Relaxed surfaces of EuPtBi (F-43m)

Miller indices refer to the conventional cell with roughly a = 6.9 Å. A slab's termination, or an adsorbate's site, needn't be the most stable one. Unless it was free, the lattice is the bulk crystal's, which may come from another functional.

A (110) slab (4 Bi, 4 Eu and 4 Pt atoms), relaxed in RPBE:
12
Lattice="4.9383 0 0 0 6.9877 0 0 0 22.8675" pbc="T T F"
Eu 0 6.789 7.595
Bi 0 3.232 7.72
Pt 2.469 1.709 7.936
Bi 2.469 6.795 10.046
Pt 0 5.132 10.078
Eu 2.469 3.339 10.285
Eu 0 0.161 12.497
Bi 0 3.637 12.735
Pt 2.469 1.925 12.996
Pt 0 5.52 14.875
Bi 2.469 0.029 15.15
Eu 2.469 3.66 15.285

A (110) slab with H added as an adsorbate (4 Bi, 4 Eu, 1 H and 4 Pt atoms, net moment 8.3 μB), relaxed in RPBE with the first 6 atoms held:
13
Lattice="4.9383 0 0 0 6.9877 0 0 0 22.8675" pbc="T T F"
Eu 0 6.789 6.345
Bi 0 3.232 6.47
Pt 2.469 1.709 6.686
Pt 0 5.132 8.828
Bi 2.469 6.795 8.796
Eu 2.469 3.339 9.035
Eu 0 0.126 11.254
Bi 0 3.6 11.491
Pt 2.469 1.922 11.767
Pt 0 5.46 13.722
Bi 2.469 0.088 13.936
Eu 2.469 3.63 14.06
H 0 6.376 15.036

A (110) slab with H added as an adsorbate (4 Bi, 4 Eu, 1 H and 4 Pt atoms, net moment 0.1 μB), relaxed in RPBE with the first 6 atoms held:
13
Lattice="4.9383 0 0 0 6.9877 0 0 0 22.8675" pbc="T T F"
Eu 0 6.789 6.345
Bi 0 3.232 6.47
Pt 2.469 1.709 6.686
Pt 0 5.132 8.828
Bi 2.469 6.795 8.796
Eu 2.469 3.339 9.035
Eu 0 0.252 11.211
Bi 0 3.728 11.502
Pt 2.47 2.032 11.753
Bi 2.47 6.926 13.682
Pt 4.933 5.397 13.79
Eu 2.469 3.567 14.226
H 0.006 4.184 14.996

A (110) slab with CH3 added as an adsorbate (4 Bi, 1 C, 4 Eu, 3 H and 4 Pt atoms, net moment 0.1 μB), relaxed in RPBE with the first 6 atoms held:
16
Lattice="4.9383 0 0 0 6.9877 0 0 0 22.8675" pbc="T T F"
Eu 0 6.789 6.345
Bi 0 3.232 6.47
Pt 2.469 1.709 6.686
Pt 0 5.132 8.828
Bi 2.469 6.795 8.796
Eu 2.469 3.339 9.035
Eu 0 6.923 11.288
Bi 0 3.397 11.464
Pt 2.469 1.661 11.611
Pt 0 5.238 13.618
Bi 2.469 6.795 13.872
Eu 2.469 3.389 13.951
C 2.469 1.245 15.862
H 1.555 1.851 15.998
H 3.383 1.851 15.999
H 2.468 0.493 16.66

A (110) slab with CH3 added as an adsorbate (4 Bi, 1 C, 4 Eu, 3 H and 4 Pt atoms), relaxed in RPBE with the first 6 atoms held:
16
Lattice="4.9383 0 0 0 6.9877 0 0 0 22.8675" pbc="T T F"
Eu 0 6.789 6.345
Bi 0 3.232 6.47
Pt 2.469 1.709 6.686
Pt 0 5.132 8.828
Bi 2.469 6.795 8.796
Eu 2.469 3.339 9.035
Eu 0 0.115 11.276
Bi 0 3.644 11.487
Pt 2.469 1.912 11.775
Bi 2.47 0.021 13.807
Pt 0 5.308 13.845
Eu 2.47 3.594 14.11
C 4.936 5.741 15.938
H 0.041 6.822 16.137
H 0.867 5.288 16.445
H 4.028 5.359 16.435

A (110) slab with CH3 added as an adsorbate (4 Bi, 1 C, 4 Eu, 3 H and 4 Pt atoms, net moment 0.1 μB), relaxed in RPBE with the first 6 atoms held:
16
Lattice="4.9383 0 0 0 6.9877 0 0 0 22.8675" pbc="T T F"
Eu 0 6.789 6.345
Bi 0 3.232 6.47
Pt 2.469 1.709 6.686
Pt 0 5.132 8.828
Bi 2.469 6.795 8.796
Eu 2.469 3.339 9.035
Eu 0.001 0.248 11.206
Bi 0 3.745 11.507
Pt 2.471 2.003 11.741
Bi 2.471 6.915 13.659
Pt 4.934 5.357 13.834
Eu 2.468 3.574 14.187
H 0.014 3.06 15.658
C 0.01 4.172 15.725
H 0.872 4.442 16.367
H 4.089 4.433 16.372
